Relaxed structures from a DFT study of Si on an inner site of N in free-standing monolayer WSi2N4

They can include metastable forms and reference structures, such as a clean host or a free molecule. Learned potentials proposed many of the starting structures, and made any amorphous part.

A slab (N143Si73W36, net moment 1 μB), relaxed in r2SCAN+rVV10:
252
Lattice="17.354 0 0 -8.677 15.029 0 0 0 23" pbc="T T F"
N 1.454 0.832 7.878
N 4.351 0.829 7.88
N 7.234 0.833 7.897
N 10.12 0.833 7.897
N 13.003 0.829 7.88
N 15.9 0.832 7.878
N 0 3.349 7.879
N 2.894 3.341 7.898
N 5.785 3.34 7.901
N 8.677 3.34 7.9
N 11.569 3.34 7.901
N 14.46 3.341 7.898
N 4.339 5.846 7.902
N 7.231 5.845 7.9
N 10.123 5.845 7.9
N 13.015 5.846 7.901
N -1.447 5.856 7.884
N 1.447 5.856 7.884
N -2.893 8.353 7.899
N 0 8.355 7.898
N 2.893 8.353 7.899
N 5.785 8.351 7.902
N 8.677 8.351 7.901
N 11.568 8.351 7.901
N -4.338 10.854 7.9
N -1.446 10.855 7.898
N 1.446 10.855 7.899
N 4.337 10.854 7.901
N 7.231 10.856 7.904
N 10.123 10.856 7.904
N -5.776 13.355 7.886
N -2.888 13.356 7.898
N 0 13.357 7.897
N 2.888 13.356 7.899
N 5.776 13.355 7.887
N 8.677 13.359 7.897
Si 0 1.672 8.366
Si 2.902 1.665 8.37
Si 5.788 1.668 8.388
Si 8.677 1.67 8.391
Si 11.566 1.668 8.388
Si 14.452 1.665 8.371
Si -1.445 4.184 8.38
Si 1.445 4.184 8.38
Si 4.339 4.175 8.396
Si 7.231 4.175 8.393
Si 10.123 4.175 8.393
Si 13.015 4.175 8.396
Si -2.892 6.682 8.39
Si 0 6.684 8.387
Si 2.891 6.682 8.39
Si 5.785 6.68 8.394
Si 8.677 6.68 8.393
Si 11.569 6.68 8.393
Si -4.339 9.185 8.393
Si -1.446 9.186 8.392
Si 1.446 9.186 8.392
Si 4.338 9.185 8.393
Si 7.231 9.186 8.394
Si 10.123 9.186 8.394
Si -5.782 11.69 8.392
Si -2.891 11.688 8.392
Si 0 11.689 8.391
Si 2.891 11.688 8.392
Si 5.782 11.69 8.392
Si 8.677 11.691 8.399
Si -7.223 14.193 8.374
Si -4.334 14.192 8.388
Si -1.444 14.193 8.39
Si 1.444 14.193 8.39
Si 4.333 14.192 8.388
Si 7.223 14.193 8.375
N 2.949 1.636 10.1
N 14.405 1.635 10.101
N 0 1.671 10.086
N 5.794 1.667 10.124
N 8.677 1.67 10.126
N 11.559 1.667 10.124
N -1.441 4.223 10.109
N 1.441 4.221 10.109
N 4.341 4.177 10.13
N 7.232 4.177 10.127
N 10.121 4.176 10.127
N 13.012 4.177 10.13
N -2.895 6.686 10.126
N 0 6.686 10.125
N 2.894 6.685 10.126
N 5.786 6.681 10.128
N 8.677 6.682 10.128
N 11.568 6.681 10.128
N -4.339 9.186 10.127
N -1.446 9.187 10.126
N 1.446 9.187 10.126
N 4.339 9.186 10.127
N 7.232 9.186 10.129
N 10.121 9.186 10.129
N -5.781 11.688 10.128
N -2.891 11.688 10.127
N 0 11.689 10.126
N 2.891 11.688 10.127
N 5.781 11.689 10.129
N 8.677 11.691 10.134
N -7.205 14.174 10.107
N -4.332 14.191 10.126
N -1.443 14.192 10.125
N 1.443 14.192 10.125
N 4.332 14.191 10.127
N 7.205 14.175 10.108
W 1.514 2.522 11.309
W 15.839 2.524 11.31
W 8.679 14.976 11.311
W 2.905 0.005 11.38
W 14.449 0.005 11.38
W 4.354 2.5 11.38
W 7.235 2.506 11.376
W 10.119 2.506 11.376
W 12.999 2.5 11.38
W -2.895 5.021 11.381
W -0.001 5.02 11.379
W 2.894 5.021 11.382
W 5.786 5.011 11.378
W 8.677 5.011 11.378
W 11.567 5.011 11.378
W -4.34 7.517 11.377
W -1.447 7.519 11.377
W 1.447 7.519 11.377
W 4.34 7.517 11.377
W 7.231 7.516 11.379
W 10.122 7.516 11.379
W -5.784 10.019 11.378
W -2.892 10.02 11.378
W 0 10.02 11.378
W 2.892 10.02 11.378
W 5.783 10.019 11.378
W 8.677 10.021 11.38
W -7.224 12.524 11.386
W -4.334 12.521 11.377
W -1.445 12.523 11.377
W 1.444 12.523 11.378
W 4.334 12.521 11.378
W 7.224 12.524 11.386
W -2.885 15.026 11.376
W 0 15.027 11.377
W 2.885 15.026 11.376
N 2.909 1.658 12.65
N 5.796 1.667 12.628
N 8.677 1.67 12.628
N 11.557 1.667 12.628
N 14.444 1.658 12.649
N -1.447 4.181 12.644
N 1.446 4.179 12.644
N 4.34 4.176 12.629
N 7.232 4.175 12.628
N 10.121 4.176 12.628
N 13.013 4.177 12.629
N -2.896 6.687 12.629
N 0 6.685 12.629
N 2.895 6.687 12.629
N 5.785 6.681 12.628
N 8.677 6.681 12.629
N 11.568 6.681 12.628
N -4.339 9.185 12.628
N -1.446 9.186 12.629
N 1.446 9.186 12.629
N 4.339 9.185 12.628
N 7.231 9.186 12.629
N 10.123 9.185 12.629
N -5.778 11.685 12.628
N -2.891 11.688 12.629
N 0 11.689 12.629
N 2.89 11.688 12.629
N 5.778 11.685 12.629
N 8.677 11.693 12.631
N -7.233 14.211 12.647
N -4.333 14.193 12.628
N -1.443 14.192 12.629
N 1.443 14.192 12.629
N 4.332 14.193 12.628
N 7.234 14.212 12.647
Si -0.003 1.744 12.856
Si 2.896 1.661 14.402
Si 5.792 1.668 14.361
Si 8.677 1.669 14.362
Si 11.562 1.668 14.361
Si 14.458 1.661 14.402
Si -1.445 4.181 14.395
Si 1.445 4.181 14.395
Si 4.338 4.174 14.361
Si 7.231 4.175 14.362
Si 10.123 4.175 14.362
Si 13.015 4.174 14.361
Si -2.895 6.685 14.361
Si 0 6.686 14.363
Si 2.894 6.685 14.361
Si 5.785 6.679 14.362
Si 8.677 6.679 14.363
Si 11.569 6.679 14.362
Si -4.339 9.184 14.362
Si -1.447 9.186 14.363
Si 1.446 9.186 14.363
Si 4.338 9.184 14.363
Si 7.231 9.184 14.363
Si 10.123 9.184 14.363
Si -5.781 11.684 14.362
Si -2.89 11.687 14.363
Si 0 11.688 14.364
Si 2.89 11.687 14.363
Si 5.78 11.684 14.362
Si 8.677 11.691 14.365
Si -7.222 14.197 14.403
Si -4.331 14.19 14.363
Si -1.443 14.193 14.364
Si 1.443 14.193 14.364
Si 4.33 14.19 14.364
Si 7.222 14.196 14.403
N 4.356 0.829 14.859
N 7.235 0.833 14.857
N 10.119 0.833 14.857
N 12.998 0.829 14.86
N 2.893 3.338 14.872
N 5.785 3.338 14.854
N 8.677 3.339 14.855
N 11.569 3.338 14.854
N 14.461 3.338 14.871
N 4.338 5.844 14.855
N 7.231 5.844 14.856
N 10.123 5.844 14.856
N 13.016 5.844 14.855
N -1.45 5.859 14.857
N 1.45 5.859 14.857
N 5.785 8.349 14.856
N 8.677 8.35 14.857
N 11.569 8.349 14.856
N -2.894 8.353 14.857
N 0 8.354 14.857
N 2.893 8.353 14.857
N -4.336 10.852 14.856
N -1.445 10.854 14.857
N 1.445 10.854 14.857
N 4.336 10.852 14.857
N 7.23 10.855 14.856
N 10.124 10.855 14.856
N -5.773 13.348 14.855
N 5.773 13.348 14.855
N -2.887 13.355 14.857
N 0 13.357 14.858
N 2.887 13.355 14.857
N 8.677 13.36 14.872
Si 0 1.657 14.955
N 1.528 0.785 15.122
N 15.825 0.785 15.122
N 0 3.427 15.102

A slab (N143Si73W36, net moment 1 μB), relaxed in r2SCAN+rVV10:
252
Lattice="17.354 0 0 -8.677 15.029 0 0 0 23" pbc="T T F"
N 4.343 0.832 7.638
N 7.233 0.834 7.646
N 10.121 0.834 7.646
N 13.01 0.832 7.64
N 5.785 3.34 7.649
N 8.677 3.34 7.65
N 4.338 5.845 7.649
N 13.015 5.845 7.65
N -1.447 5.85 7.64
N 1.446 5.851 7.639
N 5.784 8.35 7.649
N 11.569 8.349 7.65
N -2.893 8.352 7.646
N -0.001 8.354 7.645
N 2.892 8.352 7.646
N -4.337 10.853 7.646
N -1.446 10.855 7.645
N 1.445 10.855 7.645
N 4.336 10.853 7.646
N 7.23 10.854 7.649
N 10.123 10.854 7.649
N -5.78 13.356 7.638
N -2.889 13.357 7.644
N 0 13.358 7.645
N 2.888 13.357 7.645
N 5.779 13.356 7.639
N 1.446 0.835 7.659
N 15.907 0.835 7.659
N 0 3.34 7.659
N 2.891 3.34 7.655
N 11.569 3.34 7.65
N 14.462 3.339 7.656
N 7.23 5.845 7.65
N 10.123 5.845 7.65
N 8.677 8.349 7.65
N 8.677 13.36 7.655
Si 2.895 1.666 8.144
Si 5.785 1.668 8.136
Si 8.677 1.669 8.14
Si 11.568 1.668 8.137
Si 14.458 1.666 8.145
Si -1.444 4.179 8.145
Si 1.444 4.18 8.145
Si 4.337 4.174 8.142
Si 7.23 4.175 8.142
Si 10.123 4.174 8.142
Si 13.017 4.174 8.143
Si -2.891 6.681 8.137
Si 0 6.683 8.135
Si 2.89 6.681 8.137
Si 5.784 6.68 8.142
Si 8.677 6.68 8.142
Si 11.569 6.679 8.142
Si -4.338 9.185 8.14
Si -1.446 9.186 8.138
Si 1.445 9.186 8.138
Si 4.337 9.185 8.14
Si 7.23 9.185 8.142
Si 10.123 9.185 8.142
Si -5.783 11.69 8.136
Si -2.891 11.689 8.138
Si 0 11.689 8.138
Si 2.89 11.689 8.138
Si 5.782 11.69 8.137
Si 8.677 11.691 8.142
Si -7.226 14.193 8.144
Si -4.336 14.193 8.134
Si -1.445 14.193 8.138
Si 1.445 14.193 8.138
Si 4.336 14.193 8.135
Si 7.225 14.193 8.145
Si 0 1.67 8.17
N 2.926 1.644 9.871
N 14.429 1.645 9.873
N -0.001 1.67 9.9
N 5.794 1.667 9.873
N 8.677 1.669 9.875
N 11.56 1.667 9.874
N -1.441 4.215 9.873
N 1.44 4.217 9.872
N 4.342 4.177 9.877
N 7.232 4.176 9.877
N 10.122 4.176 9.877
N 13.012 4.177 9.878
N -2.895 6.689 9.873
N -0.001 6.692 9.872
N 2.894 6.689 9.873
N 5.786 6.68 9.877
N 8.677 6.679 9.878
N 11.568 6.68 9.877
N -4.338 9.185 9.875
N -1.447 9.189 9.873
N 1.445 9.189 9.873
N 4.337 9.185 9.875
N 7.23 9.183 9.877
N 10.123 9.183 9.877
N -5.778 11.682 9.872
N -2.889 11.687 9.873
N -0.001 11.689 9.873
N 2.888 11.687 9.873
N 5.777 11.682 9.873
N 8.676 11.685 9.877
N -7.192 14.178 9.871
N -4.328 14.188 9.871
N -1.443 14.192 9.873
N 1.442 14.192 9.873
N 4.327 14.188 9.872
N 7.191 14.178 9.872
W 1.491 2.53 11.126
W 4.355 2.5 11.123
W 7.234 2.504 11.126
W 10.119 2.504 11.127
W 12.999 2.5 11.124
W 15.863 2.53 11.129
W -2.897 5.026 11.124
W 0 5.029 11.123
W 2.896 5.026 11.123
W 5.786 5.011 11.127
W 8.677 5.01 11.128
W 11.567 5.011 11.128
W -4.34 7.518 11.127
W -1.447 7.523 11.125
W 1.446 7.524 11.125
W 4.339 7.518 11.126
W 7.231 7.514 11.128
W 10.122 7.514 11.128
W -5.783 10.016 11.126
W -2.891 10.02 11.126
W -0.001 10.022 11.125
W 2.89 10.02 11.126
W 5.782 10.016 11.126
W 8.677 10.017 11.127
W -7.219 12.512 11.123
W -4.332 12.519 11.124
W -1.444 12.523 11.125
W 1.443 12.523 11.125
W 4.331 12.519 11.125
W 7.218 12.512 11.123
W -5.767 15.019 11.122
W -2.885 15.025 11.124
W -0.001 15.027 11.126
W 2.884 15.025 11.125
W 5.767 15.019 11.124
W 8.677 14.977 11.126
N 2.929 1.66 12.373
N 5.793 1.666 12.378
N 8.676 1.668 12.379
N 11.56 1.666 12.378
N 14.425 1.66 12.376
N -1.456 4.211 12.376
N 1.456 4.211 12.375
N 4.34 4.176 12.376
N 7.231 4.175 12.378
N 10.122 4.175 12.379
N 13.013 4.176 12.377
N -2.894 6.689 12.378
N 0 6.692 12.378
N 2.893 6.689 12.378
N 5.784 6.68 12.378
N 8.676 6.68 12.379
N 11.569 6.68 12.379
N -4.338 9.185 12.379
N -1.446 9.189 12.378
N 1.445 9.189 12.378
N 4.337 9.185 12.379
N 7.23 9.184 12.378
N 10.123 9.184 12.378
N -5.778 11.683 12.377
N -2.889 11.688 12.378
N -0.001 11.689 12.378
N 2.888 11.688 12.378
N 5.777 11.683 12.378
N 8.677 11.687 12.376
N -7.204 14.167 12.373
N -4.329 14.188 12.377
N -1.444 14.192 12.378
N 1.442 14.191 12.378
N 4.328 14.188 12.378
N 7.204 14.167 12.375
Si 0.004 1.667 12.742
Si 2.897 1.684 14.09
Si 5.784 1.669 14.109
Si 8.676 1.669 14.112
Si 11.569 1.668 14.11
Si 14.457 1.683 14.093
Si -1.46 4.171 14.094
Si 1.459 4.172 14.093
Si 4.345 4.179 14.106
Si 7.231 4.174 14.111
Si 10.122 4.174 14.111
Si 13.009 4.178 14.107
Si -2.891 6.681 14.11
Si -0.001 6.681 14.108
Si 2.89 6.681 14.109
Si 5.784 6.681 14.111
Si 8.676 6.679 14.112
Si 11.569 6.68 14.111
Si -4.338 9.185 14.112
Si -1.446 9.186 14.111
Si 1.445 9.186 14.111
Si 4.337 9.185 14.112
Si 7.229 9.183 14.111
Si 10.123 9.183 14.111
Si -5.784 11.69 14.109
Si -2.892 11.69 14.111
Si -0.001 11.689 14.112
Si 2.89 11.69 14.111
Si 5.782 11.69 14.11
Si 8.676 11.681 14.106
Si -7.241 14.183 14.09
Si -4.339 14.194 14.107
Si -1.447 14.193 14.111
Si 1.445 14.193 14.111
Si 4.337 14.194 14.109
Si 7.239 14.184 14.093
N 4.329 0.837 14.607
N 7.229 0.834 14.608
N 10.124 0.834 14.608
N 13.023 0.836 14.609
N 1.405 0.859 14.618
N 15.944 0.856 14.626
N 0 3.299 14.628
N 2.89 3.338 14.611
N 5.783 3.338 14.606
N 8.676 3.339 14.607
N 11.57 3.338 14.607
N 14.463 3.338 14.612
N -1.444 5.837 14.608
N 1.443 5.837 14.608
N 4.336 5.844 14.606
N 7.23 5.844 14.607
N 10.123 5.844 14.607
N 13.017 5.844 14.607
N -2.891 8.349 14.607
N -0.001 8.349 14.608
N 2.89 8.349 14.607
N 5.783 8.35 14.607
N 8.676 8.35 14.607
N 11.57 8.35 14.607
N -4.339 10.856 14.607
N -1.447 10.855 14.607
N 1.445 10.855 14.608
N 4.337 10.856 14.607
N 7.229 10.856 14.606
N 10.123 10.855 14.606
N -5.791 13.366 14.607
N -2.894 13.36 14.608
N -0.001 13.359 14.608
N 2.892 13.36 14.608
N 5.789 13.366 14.608
N 8.676 13.362 14.611
Si -0.003 1.672 15.362

A slab (N143Si73W36, net moment 1 μB), relaxed in HSE06:
252
Lattice="17.3367 0 0 -8.6683 15.014 0 0 0 23" pbc="T T F"
N 1.452 0.832 7.886
N 4.347 0.828 7.887
N 7.227 0.832 7.905
N 10.11 0.832 7.905
N 12.99 0.828 7.888
N 15.884 0.832 7.886
N 0 3.346 7.887
N 2.892 3.338 7.905
N 5.78 3.336 7.909
N 8.668 3.337 7.908
N 11.557 3.336 7.909
N 14.445 3.338 7.905
N 4.335 5.84 7.91
N 7.224 5.84 7.908
N 10.113 5.84 7.908
N 13.002 5.84 7.909
N -1.446 5.85 7.891
N 1.445 5.85 7.891
N -2.891 8.344 7.907
N 0 8.346 7.907
N 2.89 8.344 7.907
N 5.78 8.342 7.91
N 8.668 8.343 7.909
N 11.557 8.342 7.91
N -4.333 10.843 7.909
N -1.444 10.844 7.907
N 1.444 10.844 7.907
N 4.333 10.843 7.909
N 7.224 10.845 7.913
N 10.113 10.845 7.913
N -5.77 13.342 7.895
N -2.885 13.343 7.907
N 0 13.344 7.905
N 2.885 13.343 7.907
N 5.77 13.342 7.896
N 8.668 13.346 7.905
Si 0 1.671 8.375
Si 2.9 1.663 8.379
Si 5.783 1.666 8.397
Si 8.668 1.668 8.4
Si 11.554 1.666 8.397
Si 14.437 1.663 8.379
Si -1.444 4.18 8.387
Si 1.444 4.18 8.387
Si 4.335 4.171 8.404
Si 7.224 4.171 8.401
Si 10.113 4.171 8.401
Si 13.002 4.171 8.404
Si -2.889 6.676 8.398
Si 0 6.677 8.395
Si 2.888 6.676 8.398
Si 5.779 6.673 8.402
Si 8.668 6.674 8.402
Si 11.558 6.673 8.402
Si -4.334 9.176 8.401
Si -1.445 9.177 8.4
Si 1.445 9.177 8.4
Si 4.334 9.176 8.401
Si 7.224 9.177 8.403
Si 10.113 9.177 8.403
Si -5.777 11.678 8.401
Si -2.888 11.677 8.4
Si 0 11.677 8.4
Si 2.888 11.677 8.401
Si 5.777 11.678 8.401
Si 8.668 11.679 8.407
Si -7.216 14.179 8.382
Si -4.329 14.178 8.396
Si -1.443 14.179 8.399
Si 1.442 14.179 8.399
Si 4.329 14.178 8.397
Si 7.216 14.179 8.382
N 2.948 1.632 10.108
N 14.389 1.631 10.108
N 0 1.668 10.094
N 5.789 1.665 10.132
N 8.668 1.668 10.134
N 11.547 1.665 10.132
N -1.441 4.22 10.114
N 1.441 4.219 10.115
N 4.338 4.173 10.138
N 7.225 4.172 10.135
N 10.111 4.172 10.135
N 12.998 4.173 10.138
N -2.892 6.679 10.133
N 0 6.679 10.133
N 2.892 6.679 10.134
N 5.78 6.674 10.136
N 8.668 6.675 10.136
N 11.556 6.674 10.136
N -4.335 9.177 10.135
N -1.445 9.177 10.134
N 1.445 9.177 10.134
N 4.335 9.177 10.135
N 7.225 9.177 10.137
N 10.111 9.177 10.137
N -5.776 11.677 10.137
N -2.888 11.676 10.135
N 0 11.677 10.134
N 2.888 11.676 10.135
N 5.776 11.677 10.137
N 8.668 11.68 10.142
N -7.198 14.161 10.115
N -4.328 14.177 10.135
N -1.441 14.177 10.133
N 1.441 14.177 10.133
N 4.328 14.176 10.135
N 7.198 14.161 10.116
W 1.513 2.521 11.305
W 15.823 2.522 11.306
W 8.669 14.958 11.309
W 2.903 0.006 11.38
W 14.433 0.006 11.38
W 4.351 2.497 11.379
W 7.228 2.503 11.376
W 10.109 2.503 11.376
W 12.986 2.497 11.379
W -2.892 5.016 11.38
W 0 5.013 11.376
W 2.892 5.016 11.38
W 5.781 5.006 11.378
W 8.668 5.006 11.377
W 11.556 5.006 11.378
W -4.336 7.51 11.376
W -1.445 7.511 11.376
W 1.445 7.511 11.376
W 4.336 7.51 11.376
W 7.224 7.508 11.378
W 10.112 7.508 11.378
W -5.778 10.009 11.377
W -2.889 10.009 11.377
W 0 10.01 11.377
W 2.889 10.009 11.377
W 5.778 10.009 11.377
W 8.668 10.011 11.38
W -7.217 12.511 11.385
W -4.33 12.508 11.377
W -1.443 12.51 11.377
W 1.443 12.51 11.377
W 4.33 12.508 11.377
W 7.217 12.511 11.385
W -2.882 15.011 11.376
W 0 15.012 11.376
W 2.882 15.011 11.376
N 2.906 1.657 12.639
N 5.791 1.665 12.619
N 8.668 1.668 12.618
N 11.546 1.665 12.619
N 14.43 1.657 12.639
N -1.445 4.175 12.633
N 1.445 4.174 12.633
N 4.336 4.172 12.619
N 7.225 4.171 12.619
N 10.111 4.171 12.619
N 13 4.172 12.619
N -2.892 6.68 12.619
N 0 6.677 12.618
N 2.892 6.68 12.619
N 5.78 6.674 12.619
N 8.668 6.674 12.62
N 11.557 6.674 12.619
N -4.334 9.176 12.619
N -1.445 9.177 12.619
N 1.444 9.177 12.62
N 4.334 9.176 12.619
N 7.224 9.176 12.62
N 10.113 9.176 12.62
N -5.773 11.674 12.62
N -2.888 11.676 12.62
N 0 11.677 12.62
N 2.887 11.676 12.62
N 5.773 11.674 12.62
N 8.668 11.681 12.623
N -7.229 14.2 12.637
N -4.328 14.178 12.618
N -1.442 14.177 12.62
N 1.441 14.177 12.62
N 4.328 14.178 12.619
N 7.229 14.2 12.637
Si -0.001 1.759 12.856
Si 2.892 1.659 14.391
Si 5.786 1.666 14.351
Si 8.668 1.667 14.352
Si 11.551 1.666 14.351
Si 14.444 1.659 14.391
Si -1.444 4.175 14.383
Si 1.444 4.175 14.383
Si 4.334 4.169 14.351
Si 7.224 4.17 14.352
Si 10.113 4.17 14.352
Si 13.002 4.169 14.351
Si -2.891 6.677 14.351
Si 0 6.678 14.352
Si 2.891 6.677 14.351
Si 5.779 6.672 14.353
Si 8.668 6.672 14.354
Si 11.558 6.672 14.353
Si -4.334 9.174 14.353
Si -1.445 9.176 14.353
Si 1.445 9.176 14.353
Si 4.334 9.174 14.353
Si 7.224 9.174 14.354
Si 10.113 9.174 14.354
Si -5.775 11.672 14.352
Si -2.887 11.675 14.353
Si 0 11.676 14.354
Si 2.887 11.675 14.353
Si 5.775 11.672 14.352
Si 8.668 11.678 14.355
Si -7.215 14.182 14.393
Si -4.326 14.176 14.353
Si -1.442 14.178 14.354
Si 1.442 14.178 14.354
Si 4.326 14.176 14.353
Si 7.215 14.182 14.393
N 4.35 0.828 14.849
N 7.228 0.832 14.848
N 10.109 0.832 14.848
N 12.986 0.828 14.849
N 5.779 3.335 14.845
N 8.668 3.336 14.846
N 11.557 3.335 14.845
N 4.334 5.838 14.845
N 7.223 5.838 14.847
N 10.113 5.838 14.847
N 13.003 5.838 14.845
N -1.448 5.851 14.846
N 1.448 5.851 14.846
N -2.89 8.343 14.847
N 0 8.344 14.847
N 2.89 8.343 14.847
N 5.779 8.34 14.846
N 8.668 8.341 14.847
N 11.558 8.34 14.846
N -4.332 10.84 14.847
N -1.444 10.842 14.848
N 1.444 10.842 14.848
N 4.331 10.84 14.847
N 7.223 10.844 14.847
N 10.114 10.844 14.847
N -5.768 13.335 14.844
N -2.884 13.342 14.847
N 0 13.343 14.849
N 2.884 13.342 14.847
N 5.767 13.335 14.844
N 2.889 3.334 14.861
N 14.447 3.334 14.861
N 8.668 13.347 14.863
Si -0.001 1.649 14.954
N 1.527 0.783 15.113
N 15.809 0.783 15.114
N 0 3.418 15.086

A slab (N143Si73W36, net moment 1 μB), relaxed in HSE06:
252
Lattice="17.3367 0 0 -8.6683 15.014 0 0 0 23" pbc="T T F"
N -1.446 5.852 7.639
N 1.446 5.852 7.639
N 1.445 0.838 7.681
N 4.34 0.833 7.656
N 7.226 0.835 7.663
N 10.111 0.835 7.662
N 12.996 0.833 7.656
N 15.892 0.838 7.681
N 0 3.339 7.664
N 2.892 3.337 7.663
N 5.782 3.337 7.662
N 8.668 3.338 7.665
N 11.555 3.338 7.662
N 14.444 3.338 7.663
N 4.337 5.843 7.66
N 7.225 5.842 7.666
N 10.112 5.842 7.666
N 13 5.843 7.66
N 5.781 8.346 7.668
N 8.668 8.345 7.67
N 11.556 8.346 7.668
N -2.892 8.351 7.657
N 0 8.354 7.653
N 2.892 8.351 7.657
N -4.336 10.849 7.668
N 4.336 10.849 7.668
N 7.225 10.849 7.675
N 10.111 10.849 7.675
N -1.446 10.851 7.661
N 1.445 10.851 7.661
N -5.779 13.35 7.671
N -2.889 13.348 7.666
N 0 13.349 7.663
N 2.889 13.348 7.666
N 5.779 13.35 7.671
N 8.668 13.353 7.687
Si -1.445 4.181 8.142
Si 1.445 4.181 8.142
Si -2.89 6.68 8.143
Si 0 6.682 8.136
Si 2.89 6.68 8.143
Si 0 1.674 8.189
Si 2.895 1.667 8.161
Si 5.781 1.668 8.153
Si 8.668 1.669 8.156
Si 11.556 1.668 8.153
Si 14.442 1.667 8.161
Si 4.335 4.172 8.152
Si 7.224 4.172 8.157
Si 10.112 4.172 8.157
Si 13.001 4.172 8.152
Si 5.78 6.677 8.157
Si 8.668 6.676 8.16
Si 11.557 6.677 8.157
Si -4.336 9.181 8.157
Si -1.446 9.183 8.15
Si 1.445 9.183 8.15
Si 4.336 9.181 8.157
Si 7.225 9.181 8.163
Si 10.112 9.181 8.163
Si -5.78 11.684 8.164
Si -2.89 11.682 8.158
Si 0 11.682 8.155
Si 2.89 11.682 8.158
Si 5.78 11.684 8.164
Si 8.668 11.686 8.172
Si -7.222 14.187 8.18
Si -4.333 14.183 8.16
Si -1.444 14.182 8.157
Si 1.444 14.182 8.157
Si 4.333 14.183 8.16
Si 7.221 14.187 8.18
N 2.93 1.639 9.887
N 14.406 1.639 9.887
N 0 1.677 9.918
N 5.79 1.666 9.889
N 8.668 1.668 9.891
N 11.547 1.666 9.889
N -1.445 4.222 9.866
N 1.445 4.222 9.866
N 4.344 4.174 9.886
N 7.226 4.173 9.892
N 10.11 4.173 9.892
N 12.992 4.174 9.886
N -2.896 6.69 9.879
N 0 6.693 9.872
N 2.896 6.69 9.879
N 5.783 6.677 9.892
N 8.668 6.676 9.894
N 11.554 6.677 9.892
N -4.336 9.181 9.892
N -1.446 9.184 9.885
N 1.446 9.184 9.885
N 4.336 9.181 9.892
N 7.225 9.179 9.898
N 10.111 9.179 9.898
N -5.777 11.678 9.899
N -2.888 11.679 9.893
N 0 11.68 9.89
N 2.888 11.679 9.893
N 5.777 11.678 9.899
N 8.668 11.683 9.907
N -7.198 14.179 9.91
N -4.327 14.177 9.896
N -1.442 14.179 9.892
N 1.442 14.179 9.891
N 4.327 14.177 9.896
N 7.198 14.179 9.91
W 8.668 -0.001 11.135
W 1.495 2.545 11.112
W 4.352 2.5 11.13
W 7.228 2.503 11.134
W 10.108 2.503 11.133
W 12.985 2.5 11.13
W 15.842 2.545 11.113
W -2.9 5.027 11.114
W 0 5.032 11.105
W 2.899 5.027 11.114
W 5.783 5.008 11.132
W 8.668 5.007 11.135
W 11.554 5.008 11.132
W -4.337 7.514 11.131
W -1.446 7.518 11.123
W 1.446 7.518 11.123
W 4.337 7.514 11.131
W 7.224 7.51 11.137
W 10.112 7.51 11.137
W -5.778 10.01 11.139
W -2.889 10.012 11.133
W 0 10.013 11.13
W 2.889 10.012 11.133
W 5.778 10.01 11.139
W 8.668 10.012 11.143
W -7.215 12.511 11.147
W -4.329 12.51 11.139
W -1.443 12.511 11.135
W 1.443 12.511 11.135
W 4.329 12.51 11.139
W 7.215 12.511 11.147
W -5.764 15.011 11.142
W -2.882 15.012 11.136
W 2.882 15.012 11.136
W 5.764 15.011 11.142
W 8.668 14.989 11.174
N -1.462 4.217 12.343
N 1.462 4.217 12.343
N 2.922 1.667 12.38
N 5.789 1.667 12.377
N 8.668 1.667 12.378
N 11.548 1.667 12.377
N 14.414 1.667 12.38
N 4.336 4.174 12.37
N 7.225 4.171 12.376
N 10.112 4.171 12.376
N 13.001 4.174 12.37
N -2.889 6.68 12.37
N 0 6.681 12.362
N 2.889 6.68 12.37
N 5.778 6.674 12.376
N 8.668 6.674 12.379
N 11.558 6.674 12.376
N -4.332 9.175 12.378
N -1.443 9.177 12.373
N 1.443 9.177 12.373
N 4.332 9.175 12.378
N 7.223 9.175 12.382
N 10.114 9.175 12.382
N -5.772 11.673 12.384
N -2.885 11.675 12.38
N 0 11.676 12.377
N 2.885 11.675 12.38
N 5.771 11.673 12.384
N 8.668 11.679 12.389
N -7.199 14.169 12.397
N -4.323 14.176 12.383
N -1.441 14.177 12.379
N 1.441 14.177 12.379
N 4.323 14.176 12.383
N 7.199 14.169 12.397
Si 0 1.796 12.768
Si -1.474 4.147 14.045
Si 1.474 4.147 14.045
Si 2.894 1.663 14.103
Si 5.781 1.661 14.108
Si 8.668 1.664 14.11
Si 11.555 1.662 14.108
Si 14.443 1.663 14.103
Si 4.343 4.168 14.099
Si 7.225 4.167 14.108
Si 10.112 4.168 14.108
Si 12.994 4.168 14.099
Si -2.885 6.66 14.101
Si 0 6.656 14.091
Si 2.885 6.66 14.101
Si 5.778 6.67 14.108
Si 8.668 6.67 14.111
Si 11.559 6.67 14.108
Si -4.33 9.167 14.111
Si -1.442 9.165 14.105
Si 1.442 9.165 14.105
Si 4.329 9.167 14.111
Si 7.222 9.17 14.114
Si 10.115 9.17 14.114
Si -5.774 11.67 14.115
Si -2.886 11.67 14.112
Si 0 11.67 14.11
Si 2.885 11.67 14.112
Si 5.774 11.67 14.115
Si 8.668 11.667 14.118
Si -7.227 14.164 14.116
Si -4.33 14.171 14.114
Si -1.443 14.173 14.112
Si 1.443 14.173 14.112
Si 4.33 14.171 14.114
Si 7.227 14.164 14.116
N 0 3.163 14.442
N 4.334 0.828 14.609
N 7.224 0.829 14.607
N 10.112 0.829 14.607
N 13.002 0.828 14.609
N 2.887 3.327 14.602
N 5.778 3.331 14.603
N 8.668 3.333 14.605
N 11.558 3.331 14.603
N 14.45 3.327 14.602
N -1.434 5.8 14.593
N 1.434 5.8 14.593
N 4.33 5.831 14.601
N 7.222 5.835 14.605
N 10.114 5.835 14.605
N 13.006 5.831 14.601
N -2.883 8.326 14.603
N 0 8.321 14.599
N 2.883 8.326 14.603
N 5.776 8.336 14.607
N 8.668 8.338 14.609
N 11.561 8.336 14.607
N -4.329 10.835 14.609
N -1.442 10.832 14.606
N 1.442 10.832 14.606
N 4.329 10.835 14.609
N 7.221 10.839 14.613
N 10.115 10.839 14.613
N -5.776 13.34 14.616
N -2.886 13.338 14.61
N 0 13.338 14.608
N 2.886 13.338 14.61
N 5.776 13.339 14.616
N 8.668 13.342 14.627
N 1.443 0.823 14.692
N 15.893 0.823 14.692
Si 0 1.603 15.361
